Relaxed structures: amorphous In11Sn7Se52Te30

A learned potential made each cell by melting and quenching, and DFT then relaxed it at 0 K.

A cell of the glass, with its volume free (In10Se50Sn7Te29), relaxed in r2SCAN+rVV10:
96
Lattice="14.4655 0 0 0 14.4655 0 0 0 14.4655" pbc="T T T"
Se 9.897 10.138 0.112
Se 10.405 6.061 0.235
Se 6.585 7.561 0.203
Te 12.371 9.54 0.202
Te 3.037 8.23 0.365
Se 0.839 6.91 0.454
Se 5.2 0.802 0.663
Se 13.155 0.453 1.097
Sn 8.96 7.969 1.124
Se 4.295 4.939 1.351
In 1.565 4.389 1.525
Se 2.303 10.277 1.709
Se 13.335 4.176 1.832
Te 2.692 13.974 1.826
Se 9.065 14.409 1.8
Se 6.615 10.539 2.074
Se 7.567 3.303 2.158
Sn 5.02 2.617 2.509
Se 2.279 1.865 2.811
Te 10.29 12.454 2.876
Te 12.699 9.851 2.956
Te 12.512 1.987 3.109
Se 5.847 8.665 3.333
Te 11.05 5.97 3.351
Se 9.255 7.739 3.677
Te 13.429 7.381 3.788
Sn 3.654 9.874 3.858
Te 6.841 12.243 4.007
Se 2.084 4.906 4.347
Se 14.164 13.471 4.368
Se 4.296 12.296 4.556
Te 11.628 13.876 4.936
Se 5.445 2.281 5.033
Te 0.264 11.159 5.274
Se 2.13 8.509 5.39
Se 6.099 6.554 5.498
Se 8.757 0.534 5.651
Sn 3.069 2.988 5.764
Se 9.231 4.227 5.84
Te 13.451 3.536 5.927
Se 9.661 10.74 5.972
In 3.567 6.53 6.251
Se 1.93 0.865 6.663
Se 7.157 13.719 6.814
In 6.7 4.375 6.903
Te 11.499 9.362 7.039
Se 6.146 10.314 6.993
Se 12.461 1.689 7.364
In 9.754 2.177 7.54
Se 13.119 5.576 7.481
In 10.453 5.539 7.735
Se 3.881 4.408 7.766
In 6.38 7.876 7.85
Te 1.369 11.605 7.808
Sn 3.848 10.313 8.132
In 8.778 12.037 8.056
Se 7.02 2.153 8.35
Se 9.829 7.949 8.412
Te 3.674 0.693 8.471
Se 3.889 7.859 8.862
Te 12.708 12.535 8.897
Se 10.522 13.831 9.12
Se 7.483 5.928 9.153
Se 0.994 3.848 9.462
Se 10.286 3.757 9.698
Te 12.988 8.04 9.886
In 12.885 3.364 9.956
Se 3.973 11.95 10.142
Se 8.461 10.604 10.24
Te 0.232 14.327 10.215
Se 0.956 7.821 10.43
Te 6.538 3.424 10.54
Te 2.353 2.062 10.614
Se 8.23 0.297 10.926
Te 12.398 10.475 11.109
Se 12.892 1.158 11.462
Te 5.804 0.876 11.57
Sn 8.653 12.466 11.928
Se 12.878 5.199 12.068
Te 0.668 10.46 12.121
Se 3.621 6.229 12.153
Te 9.854 6.685 12.22
Te 7.106 6.833 12.227
Te 3.941 10.362 12.172
In 0.979 5.764 12.363
Se 11.026 12.805 12.881
Te 4.686 4.235 13.327
Se 10.587 2.629 13.393
Se 1.353 3.253 13.531
Se 4.888 12.344 13.534
Te 1.851 14.029 13.626
In 13.168 3.09 13.753
Se 7.177 11.957 13.981
Se 0.083 12.18 13.993
Te 7.228 2.306 14.302
Sn 10.803 0.371 14.462

A cell of the glass, with its volume free (In12Se53Sn7Te30), relaxed in r2SCAN+rVV10:
102
Lattice="14.7204 0 0 0 14.7204 0 0 0 14.7204" pbc="T T T"
Te 0.347 13.372 0.103
Te 8.455 2.832 0.202
Se 7.984 11.5 0.171
Te 3.46 2.655 0.44
Se 5.408 8.149 0.618
Se 12.953 4.097 0.716
Te 9.383 6.971 0.716
Se 1.787 10.24 0.678
Te 10.142 13.985 1.446
Se 6.062 11.87 1.51
Te 6.379 5.951 1.56
Te 0.124 5.583 1.728
Te 11.892 11.783 1.805
Se 11.82 0.983 2.317
Se 6.827 2.803 2.343
Te 13.855 9.334 2.397
Se 0.44 1.87 2.626
Sn 13.892 14.256 2.566
Se 3.696 14.683 2.772
Te 9.738 10.102 2.907
Se 13.117 6.855 3.181
Te 2.361 7.757 3.356
Te 6.436 10.377 3.544
Se 3.83 3.488 3.944
Se 6.528 6.526 4.041
Te 9.822 5.359 4.201
Se 12.139 4.336 4.29
Te 1.982 0.935 4.414
Sn 8.296 3.085 4.427
Se 8.408 11.76 4.424
Te 5.768 14.291 4.377
Sn 4.028 5.979 4.559
Se 0.598 13.374 4.611
Se 10.715 8.76 4.778
Se 14.41 10.129 4.754
Se 9.542 0.946 4.944
In 0.326 7.518 5.487
Se 0.618 4.818 5.643
Se 11.608 12.971 5.693
Te 3.755 11.555 6.343
Se 4.49 0.343 6.425
In 12.131 10.428 6.382
Se 13.501 1.59 6.534
In 4.516 3.07 6.462
Se 7.156 3.342 6.777
Sn 11.009 1.861 6.868
In 12.977 4.69 6.915
Se 12.572 7.457 7.001
Se 4.419 5.819 7.071
Se 7.305 13.054 7.078
Te 4.74 9.182 7.178
In 13.739 13.736 7.347
In 9.841 12.862 7.652
In 7.437 0.874 7.751
Se 14.307 11.112 7.848
Se 10.632 4.107 7.914
In 1.887 5.189 7.923
Se 1.553 7.968 7.928
Te 7.418 9.754 7.923
Se 7.896 7.26 8.032
Se 1.581 14.322 8.395
Se 2.898 2.802 8.533
Se 10.648 10.599 8.691
Se 9.919 0.54 8.782
Te 2.667 12.044 8.901
Sn 14.057 7.402 9.079
Se 14.334 4.894 9.461
Se 12.709 14.172 9.847
Te 4.619 14.108 9.957
In 12.938 11.459 10.136
Se 6.46 1.615 10.154
Te 5.131 3.867 10.214
Sn 8.246 6.861 10.565
Se 10.78 6.546 10.674
Se 2.804 6.058 10.931
Se 8.468 13.136 10.914
In 0.315 14.47 10.995
Se 13.65 8.828 11.106
Te 4.591 7.799 11.356
Se 3.002 9.8 11.457
Se 1.833 1.852 11.581
Se 0.696 11.956 11.615
Se 8.192 9.217 11.718
Te 9.5 2.735 11.777
Se 12.042 2.93 11.843
Se 6.817 5.2 11.892
In 10.978 8.827 12.052
Te 5.924 12.911 12.086
Se 11.501 11.444 12.409
Te 9.433 14.668 12.621
Se 4.247 1.533 13.119
Te 12.047 5.21 13.202
Te 1.482 5.795 13.205
Te 0.268 2.704 13.418
Se 13.623 0.404 13.555
Sn 13.954 10.778 13.644
Se 3.728 13.128 13.68
Te 3.723 10.593 13.912
Te 6.96 0.575 13.99
In 7.679 8.872 14.312
Se 11.638 7.983 14.479
Se 3.512 5.205 14.661

A cell of the glass, with its volume free (In10Se51Sn7Te30), relaxed in r2SCAN+rVV10:
98
Lattice="14.4848 0 0 0 14.4848 0 0 0 14.4848" pbc="T T T"
Se 1.214 3.057 0.367
Se 11.814 5.197 0.426
Te 0.418 8.572 0.368
Te 6.965 8.172 0.453
Se 2.876 11.711 0.767
Se 5.992 4.157 1.019
Se 12.493 14.265 1.217
In 3.668 5.623 1.419
Sn 13.965 4.476 1.588
Te 8.826 13.464 1.611
Se 7.393 11.388 1.693
Te 13.025 11.858 1.698
In 5.031 12.484 2.036
Se 5.128 0.573 2.193
Se 2.717 3.291 2.204
Te 0.95 6.735 2.447
Te 8.741 2.168 2.74
Se 9.157 4.755 2.959
Se 5.03 7.286 3.009
Te 12.074 7.772 3.097
In 13.584 0.804 3.334
Te 9.392 7.902 3.456
Se 1.69 0.234 3.555
In 6.538 5.18 3.562
Te 11.015 11.094 3.614
Se 13.057 3.303 3.659
Se 0.786 10.124 3.856
Te 9.948 13.589 4.146
Se 4.232 11.38 4.296
Se 7.103 1.606 4.702
In 1.792 12.374 4.772
Te 4.692 3.371 4.962
Se 12.58 6.292 5.108
Se 2.702 5.162 5.516
Sn 10.02 5.613 5.481
Se 12.851 14.12 5.638
Te 6.177 12.392 5.73
Te 2.046 1.73 5.795
Te 3.893 7.369 5.915
Te 1.044 8.714 5.942
Se 7.289 8.96 5.852
Se 7.433 5.377 6.154
Se 9.505 9.827 6.204
Se 10.703 3.193 6.374
Se 12.892 9.65 6.675
In 8.162 2.769 6.859
Te 13.924 1.458 7.015
Se 5.955 10.354 7.252
Te 9.05 12.183 7.282
Se 1.853 12.721 7.312
Se 10.13 6.753 8.028
Se 13.481 4.601 8.103
In 14.425 11.225 8.113
Se 8.056 0.374 8.195
Sn 5.032 0.256 8.468
Te 2.374 3.41 8.523
Se 4.916 3.672 8.483
Sn 12.274 8.04 8.608
Te 3.752 7.323 8.81
In 10.923 4.22 8.946
Te 6.469 7.557 9.102
Se 12.586 12.811 9.182
Se 8.105 3.873 9.343
Se 14.253 6.515 9.257
Se 4.607 12.132 9.282
Se 8.732 11.136 9.607
Te 0.392 14.388 9.774
Se 1.034 9.63 9.858
Se 2.618 1.435 10.208
Se 11.12 1.894 10.333
Sn 8.529 1.542 10.591
Se 11.448 9.044 10.803
Sn 6.718 12.436 10.775
Se 5.968 0.554 11.037
Te 5.495 4.201 11.017
Te 1.837 11.592 11.296
In 12.201 11.496 11.397
Se 10.542 5.548 11.539
Se 6.27 7.905 11.633
Te 4.259 9.635 12.104
Se 14.087 3.062 12.167
Te 13.908 0.541 12.342
Te 3.051 4.146 12.291
Se 8.694 13.697 12.277
In 11.527 3.381 12.659
Se 0.144 7.156 12.776
Te 8.771 8.897 12.935
Sn 12.062 7.087 12.989
Se 5.828 11.374 12.979
Se 14.348 11.523 12.99
Se 8.1 2.616 13.099
Se 10.544 12.536 13.127
Se 3.393 6.413 13.406
Te 2.466 13.827 13.86
Te 7.567 5.523 14.02
Te 4.907 0.655 14.146
Se 10.029 1.9 14.225
Se 11.023 9.039 14.312

A cell of the glass, with its volume free (In12Se53Sn7Te30), relaxed in r2SCAN+rVV10:
102
Lattice="14.85 0 0 0 14.85 0 0 0 14.85" pbc="T T T"
Se 3.812 2.911 0.074
Sn 3.348 8.523 0.417
Te 0.344 0.781 0.579
Se 5.829 8.571 0.806
Se 6.565 4.365 1.108
Se 11.557 5.261 1.068
Te 14.274 9.191 1.061
Te 14.588 11.948 1.437
Te 9.681 1.538 1.611
Te 10.713 10.669 1.572
Te 7.676 12.969 1.651
Te 4.153 13.893 2.01
Se 2.005 9.093 2.454
Se 11.409 14.739 2.481
Se 14.409 2.594 2.6
Se 8.268 5.099 2.558
Te 9.554 8.379 2.64
Se 2.207 5.091 2.689
Se 2.146 0.352 2.753
In 4.917 5.088 2.926
Te 13.14 6.169 2.885
Se 7.769 1.193 3.209
Se 3.849 11.727 3.354
Se 6.954 11.601 3.669
Se 5.186 7.478 3.988
In 12.406 1.601 4.153
Se 11.392 7.646 4.183
Te 1.529 3.167 4.266
Se 14.367 9.95 4.542
In 2.515 7.377 4.555
Sn 7.987 3.461 4.651
Se 10.823 3.65 4.777
Te 9.272 11.641 4.952
Se 5.327 3.652 5.07
Se 14.696 7.664 5.195
Se 4.871 0.364 5.251
Se 14.347 4.636 5.564
Sn 4.084 12.843 5.704
Se 8.926 13.999 6.083
Se 8.314 5.721 6.152
In 5.637 6.193 6.269
Se 3.193 9.374 6.44
Sn 1.066 10.723 6.374
Se 1.591 13.197 6.432
Se 12.767 0.964 6.675
Se 2.935 5.715 6.715
Se 8.137 1.978 7.034
Sn 10.677 2.369 7.046
Te 8.508 9.992 7.039
Te 11.302 9.776 7.198
Se 5.525 11.556 7.451
Te 4.52 0.953 7.716
Te 2.071 2.405 7.773
Te 11.601 7.18 7.817
Se 10.354 13.635 7.877
Te 14.092 4.055 8.009
Se 6.094 8.037 8.144
In 1.818 7.587 8.215
Se 14.765 9.563 8.388
In 8.278 4.561 8.502
Se 5.607 4.199 8.853
Te 0.708 0.326 8.998
Te 6.367 13.546 8.954
Se 10.619 3.607 9.303
Se 0.077 5.914 9.555
Se 13.245 12.877 9.845
Te 8.839 13.029 10.019
In 5.28 6.529 10.064
Se 8.291 6.743 10.123
In 0.556 11.462 10.095
Se 2.965 12.266 10.219
Se 14.04 1.816 10.46
Te 12.274 7.754 10.504
Se 2.913 7.71 10.665
Te 5.058 2.524 10.884
Se 10.515 9.566 10.965
Se 2.757 3.665 11.071
In 3.846 10.096 11.222
Se 6.484 9.927 11.402
Te 8.591 1.621 11.5
In 12.165 11.348 11.844
Te 9.947 5.761 11.901
In 13.367 14.649 12.003
Se 14.596 10.118 12.252
Se 5.837 5.732 12.53
Te 6.783 12.404 12.634
Te 13.998 3.987 12.702
Se 1.069 14.223 12.957
Se 8.767 3.676 13.098
Sn 3.501 4.871 13.218
Se 11.469 13.399 13.213
In 6.783 8.092 13.313
Te 4.393 0.896 13.476
Te 7.239 0.493 13.683
Se 9.211 7.241 13.822
Sn 0.874 11.817 13.838
Te 12.767 6.249 13.94
Se 3.293 10.763 13.865
Te 12.831 2.018 14.215
Se 1.942 6.588 14.277
Se 8.43 11.461 14.537
Se 11.99 9.545 14.558

A cell of the glass, with its volume free (In10Se51Sn7Te30), relaxed in r2SCAN+rVV10:
98
Lattice="14.5237 0 0 0 14.5237 0 0 0 14.5237" pbc="T T T"
Te 4.309 5.722 0.549
In 9.084 3.971 0.65
Te 9.262 11.005 0.745
Se 14.272 0.898 0.901
Te 7.691 7.805 0.897
Sn 11.635 1.267 1.243
Se 12.076 8.902 1.24
Se 2.703 12.482 1.199
Te 6.891 12.408 1.426
Se 13.363 5.103 1.509
Se 8.958 1.379 1.716
Se 6.558 5.351 1.716
Sn 0.082 8.506 1.654
In 0.013 12.879 2.021
Se 4.649 8.768 2.24
Se 5.837 2.329 2.297
In 11.269 6.519 2.323
Te 3.26 2.375 2.466
Se 11.848 12.854 2.603
Se 0.377 6.289 2.915
Se 9.35 4.821 3.196
Se 8.779 8.109 3.381
Se 0.278 10.376 3.38
Se 12.047 2.069 3.724
Te 6.035 10.291 3.731
Sn 12.097 10.364 3.715
Se 9.36 10.368 3.791
Te 3.567 6.992 3.893
In 9.358 2.123 4.333
Se 0.603 13.892 4.488
Te 4.522 12.433 4.607
Te 6.362 1.771 4.753
Se 11.676 7.865 4.818
Se 0.705 3.123 4.952
In 12.339 14.081 4.965
Te 5.723 4.62 5.225
Se 9.61 14.229 5.598
Se 5.233 7.315 5.769
Te 13.883 7.101 5.892
Se 12.442 11.538 6.12
In 0.551 11.87 6.191
Sn 12.845 3.712 6.273
Se 2.133 9.761 6.417
Se 3.12 0.323 6.57
Se 1.931 5.715 6.604
Te 2.559 3.016 6.662
Se 9.517 3.529 6.751
Te 8.534 7.354 7.015
Te 4.273 10.987 6.971
Se 12.797 1.083 7.256
In 10.18 1.162 7.7
Te 7.015 4.356 7.771
Se 6.692 1.676 8.008
Se 13.825 8.61 8.004
Se 10.045 10.754 8.326
Te 3.374 6.852 8.353
Se 1.02 13.094 8.487
Se 10.33 6.532 8.612
Te 4.44 0.696 8.703
Se 6.755 8.023 8.716
Se 13.986 4.308 8.779
Te 0.62 2.143 8.938
Se 4.585 4.842 9.199
Sn 11.521 8.781 9.161
Se 6.545 12.326 9.391
Sn 7.874 10.181 9.563
Te 14.174 11.452 9.849
Se 9.447 0.187 10.018
Te 4.143 11.384 9.99
Te 11.707 13.441 10.195
Se 10.87 3.861 10.491
Se 2.339 2.829 10.915
Se 1.527 10.026 10.879
Se 13.083 0.941 10.996
Te 8.538 4.776 10.999
Te 1.371 6.838 11.266
Te 13.143 6.531 11.611
Se 4.489 8.246 11.649
Te 12.134 9.057 11.874
Se 8.338 9.248 11.865
Se 1.639 13.612 12.052
In 10.505 1.908 12.211
Te 1.013 4.298 12.454
Te 9.459 11.472 12.585
Se 5.276 13.693 12.599
Te 4.845 10.765 12.686
Se 7.957 2.993 12.81
Te 5.888 6.557 12.88
In 13.756 14.055 13.218
In 1.698 11.072 13.426
Se 10.98 14.249 13.67
Sn 3.15 14.272 13.97
Te 7.143 0.021 14.225
Se 13.72 11.607 14.188
Se 11.606 3.43 14.287
Se 9.68 6.592 14.374
Se 1.792 8.529 14.368
Se 3.14 2.26 14.474

A cell of the glass, with its volume free (In12Se53Sn7Te30), relaxed in r2SCAN+rVV10:
102
Lattice="14.672 0 0 0 14.672 0 0 0 14.672" pbc="T T T"
Te 3.527 0.96 0.454
Sn 13.883 8.856 0.672
Se 12.333 3.816 0.76
In 9.59 3.898 1.239
In 2.761 6.549 1.191
Se 5.68 3.339 1.313
In 6.85 6.792 1.414
Se 12.126 14.223 1.358
Sn 10.56 7.84 1.48
Se 11.78 10.205 1.523
Te 9.551 14.418 1.722
Se 0.377 0.838 1.869
Se 1.659 4.123 2.041
Sn 12.733 1.889 2.528
In 13.858 5.261 2.563
Se 0.501 7.669 2.574
Se 7.352 4.406 2.69
Se 8.293 8.573 2.898
Se 14.645 11.849 2.851
Se 10.047 1.858 3.213
Se 4.654 6.683 3.203
Se 3.463 14.112 3.311
Se 6.902 0.418 3.39
Te 5.669 12.844 3.388
Se 3.374 10.258 3.507
Se 9.434 12.582 3.518
Se 11.841 6.969 3.606
In 12.12 12.344 3.606
In 0.495 14.253 4.174
Se 13.267 3.513 4.484
Sn 2.184 3.858 4.551
Te 10.227 5.22 4.632
Se 4.691 3.43 4.828
In 1.187 10.768 4.873
Te 3.994 8.327 5.063
Se 12.671 14.506 5.137
Te 8.41 7.317 5.262
In 3.993 1.019 5.424
Se 1.574 5.99 5.672
Se 1.446 1.663 5.786
Se 8.015 3.24 5.845
In 7.851 0.603 5.891
Se 6.214 9.324 5.944
Se 12.046 10.874 5.927
Se 0.327 8.879 6.408
Te 9.551 11.466 6.428
Se 1.439 12.854 6.431
Te 5.716 11.944 6.512
Te 13.358 6.163 7.034
In 13.558 12.922 7.141
Te 4.535 5.678 7.214
Se 5.584 14.662 7.202
Se 9.521 13.839 7.364
Te 11.35 2.234 7.46
Te 6.805 3.956 8.082
Te 9.025 5.858 8.123
Te 11.446 7.964 8.185
Se 12.773 4.159 8.48
Te 13.939 0.776 8.675
Te 4.763 7.852 8.932
In 0.494 9.497 8.886
Te 1.667 4.375 9.089
Se 9.449 2.031 9.184
Te 3.598 2.498 9.247
Se 13.39 11.441 9.418
Te 6.257 11.73 9.418
Se 7.828 9.74 9.455
Te 10.125 10.874 9.852
Se 1.464 14.519 9.903
Se 0.058 7.403 10.388
Se 2.404 10.511 10.468
Se 12.236 0.352 10.672
Se 6.582 1.418 10.753
Te 8.702 6.668 10.789
Te 12.014 7.238 10.822
Sn 0.63 12.344 10.944
Te 5.472 3.721 11.039
Se 0.258 3.548 11.113
Sn 10.726 3.269 11.245
Se 4.146 6.839 11.186
Sn 4.876 14.359 11.91
Se 8.332 4.459 12.047
Te 11.022 9.796 12.189
In 2.04 8.138 12.26
Te 6.283 11.716 12.539
Te 8.468 13.796 12.459
Te 13.671 0.549 12.712
Se 2.552 0.723 12.75
Te 1.923 3.74 13.001
Se 10.206 1.355 13.194
Se 14.209 12.764 13.222
Se 1.078 6.094 13.771
Se 0.798 10.025 13.826
Te 10.104 12.15 13.957
Se 5.91 8.388 14.113
Se 8.275 2.345 14.214
Se 12.372 7.165 14.243
Se 5.678 14.453 14.515
Se 9.122 6.324 14.611
Se 3.626 8.928 14.557
Te 7.715 10.373 14.58
Se 4.96 5.144 14.654
